Relaxed structures: Pnma Ni3B(011) on P63/mmc Ru(10-10)

2 cells of Ni3B(011) on 7 of Ru(10-10), with [100] along [1-21-3]; the film is strained by +1.8% and −1.8% in the plane and +0.3% along its normal. The learned potential PET-MAD placed the film on the substrate, for up to three pairs of terminations. DFT then relaxed up to 6 Å on each side of the interface, with the rest of the substrate held and the rest of the film rigid, and the same atoms of each slab alone.

The strained slab of Pnma Ni3B(011) alone (32 B and 96 Ni atoms), relaxed in r2SCAN+rVV10:
128
Lattice="2.6992 4.2669 0 -13.4958 8.5338 0 0 0 28" pbc="T T F"
Ni 1.415 3.464 6.599
Ni -5.332 7.732 6.599
Ni -0.458 1.407 7.369
Ni -7.206 5.673 7.37
Ni -0.105 5.128 7.596
Ni -3.123 7.913 7.606
Ni -6.853 9.393 7.596
Ni -9.871 12.18 7.605
B 0.087 3.204 7.939
B -6.66 7.47 7.938
B -3.98 4.119 8.051
Ni -4.783 5.917 8.116
B -10.728 8.386 8.052
Ni -11.531 10.184 8.116
Ni -1.918 3.283 8.205
Ni -8.666 7.549 8.205
Ni -1.369 6.671 8.908
Ni -8.117 10.938 8.907
Ni 1.656 3.975 8.971
Ni -5.092 8.242 8.971
B -1.943 1.556 9.216
B -8.691 5.822 9.216
B -3.389 6.834 9.254
B -10.137 11.101 9.254
Ni -3.041 4.893 9.547
Ni -9.789 9.16 9.548
Ni -0.052 2.123 9.616
Ni -6.801 6.391 9.616
Ni -5.448 4.323 9.957
Ni -0.617 4.523 9.959
Ni -12.195 8.59 9.957
Ni -7.365 8.79 9.96
Ni -2.453 2.713 10.792
Ni -4.607 6.749 10.832
Ni -9.201 6.98 10.792
Ni -11.355 11.016 10.832
Ni 1.57 4.9 11.186
Ni -2.166 6.449 11.184
Ni -5.177 9.167 11.186
Ni -8.913 10.716 11.184
B 0.76 1.218 11.505
B -1.883 4.49 11.5
B -5.988 5.485 11.505
B -8.631 8.758 11.5
Ni -3.877 4.545 11.836
Ni -10.625 8.812 11.836
Ni -0.146 3.003 11.854
Ni -6.894 7.27 11.855
Ni -0.401 5.333 12.532
Ni -3.403 8.047 12.53
Ni -7.149 9.6 12.532
Ni -10.151 12.314 12.53
B -4.007 2.851 12.881
B 1.346 3.84 12.877
B -10.755 7.118 12.881
B -5.402 8.107 12.877
Ni -2.123 3.438 13.208
Ni -5.131 6.151 13.207
Ni -8.871 7.705 13.208
Ni -11.879 10.418 13.207
Ni -0.79 1.349 13.575
Ni -7.538 5.616 13.575
Ni -2.68 5.852 13.576
Ni -9.428 10.119 13.576
Ni 0.078 3.784 14.422
Ni -4.511 4.02 14.425
Ni -6.67 8.051 14.422
Ni -11.259 8.287 14.425
Ni -0.479 6.197 14.793
Ni -4.219 7.752 14.794
Ni -7.227 10.463 14.793
Ni -10.967 12.019 14.794
B -1.295 2.519 15.12
B -3.946 5.796 15.122
B -8.043 6.785 15.12
B -10.694 10.062 15.122
Ni 0.801 1.59 15.47
Ni -2.202 4.305 15.467
Ni -5.947 5.857 15.47
Ni -8.95 8.572 15.467
Ni 1.275 5.083 16.147
Ni -2.457 6.64 16.143
Ni -5.473 9.35 16.147
Ni -9.205 10.907 16.143
B -6.065 4.157 16.507
B -0.718 5.149 16.504
B -12.813 8.424 16.507
B -7.466 9.415 16.504
Ni -0.439 3.184 16.808
Ni -4.174 4.746 16.825
Ni -7.187 7.451 16.808
Ni -10.922 9.013 16.825
Ni -2.85 2.659 17.197
Ni -9.598 6.926 17.197
Ni -4.747 7.162 17.168
Ni -11.495 11.429 17.168
Ni 0.136 1.059 18.039
Ni -1.991 5.111 18.037
Ni -6.612 5.326 18.039
Ni -8.739 9.378 18.037
Ni 0.433 4.747 18.429
Ni -2.561 7.512 18.379
Ni -6.315 9.014 18.429
Ni -9.309 11.779 18.379
B 0.777 2.816 18.74
B -5.971 7.082 18.74
B -3.363 3.815 18.758
B -10.111 8.082 18.758
Ni -4.274 5.679 19.03
Ni -11.022 9.946 19.03
Ni -1.238 2.984 19.086
Ni -7.986 7.251 19.086
Ni -0.687 6.362 19.793
Ni -7.435 10.629 19.793
B -1.364 1.273 19.938
Ni 2.162 3.745 19.89
B -8.112 5.54 19.938
Ni -4.586 8.012 19.89
B -2.702 6.435 20.056
B -9.45 10.702 20.056
Ni 0.487 1.728 20.387
Ni -2.526 4.51 20.393
Ni -6.261 5.995 20.387
Ni -9.274 8.777 20.393
Ni -4.886 3.967 20.635
Ni -11.633 8.233 20.635
Ni -4.038 6.179 21.389
Ni -10.786 10.446 21.389
